Relaxed structures from a DFT study of the gas-phase ligand exchange NbI5 + AlCl3 → NbClI4 + AlCl2I

They can include metastable forms and fragments. Learned potentials proposed many of the starting structures.

A free molecule (5 I and 1 Nb atoms, singlet), relaxed in ωB97X-D3(BJ):
6
pbc="F F F"
Nb 0.002 0.003 0
I -0.292 -0.007 -2.582
I -1.898 1.825 0.207
I 1.716 1.629 1.069
I 1.861 -1.86 -0.211
I -1.389 -1.589 1.517

A free molecule (1 Cl, 4 I and 1 Nb atoms, singlet), relaxed in ωB97X-D3(BJ):
6
pbc="F F F"
Nb 0.029 -0.04 0.011
Cl 1.427 -1.803 0.487
I 1.29 1.41 1.759
I 0.831 -0.089 -2.459
I -2.011 -1.47 0.738
I -1.566 1.992 -0.536

The products' complex (1 Al, 3 Cl, 5 I and 1 Nb atoms, singlet), relaxed in ωB97X-D3(BJ):
10
pbc="F F F"
Nb -0.459 -1.159 -0.751
I 0.643 -2.325 -2.752
I -1.546 0.789 -2.133
I -2.613 -2.519 -0.452
I 0.925 -2.398 1.1
I 0.091 3.874 0.459
Al 0.678 1.592 1.102
Cl 1.88 1.27 2.78
Cl -1.152 0.356 1.278
Cl 1.553 0.521 -0.63

An intermediate (1 Al, 3 Cl, 5 I and 1 Nb atoms, singlet), relaxed in ωB97X-D3(BJ):
10
pbc="F F F"
Nb -0.089 -1.106 1.007
I 2.347 -0.266 1.511
I 0.809 -0.842 -1.746
I 0.479 -3.606 0.947
I -2.436 -1.311 -0.149
I -0.987 -0.803 3.401
Al 0.12 1.61 -1.435
Cl -0.535 1.48 0.669
Cl -1.527 2.025 -2.65
Cl 1.82 2.818 -1.555

The reactants' complex (1 Al, 3 Cl, 5 I and 1 Nb atoms, singlet), relaxed in ωB97X-D3(BJ):
10
pbc="F F F"
Nb 0.014 -1.892 0.392
I -0.316 -1.912 -2.129
I -1.533 0.457 0.524
I 2.005 -0.5 1.13
I 1.207 -4.195 0.553
I -1.874 -2.745 1.979
Al -0.066 2.434 -0.488
Cl 1.098 3.039 1.164
Cl 1.054 1.56 -2.049
Cl -1.59 3.754 -1.075
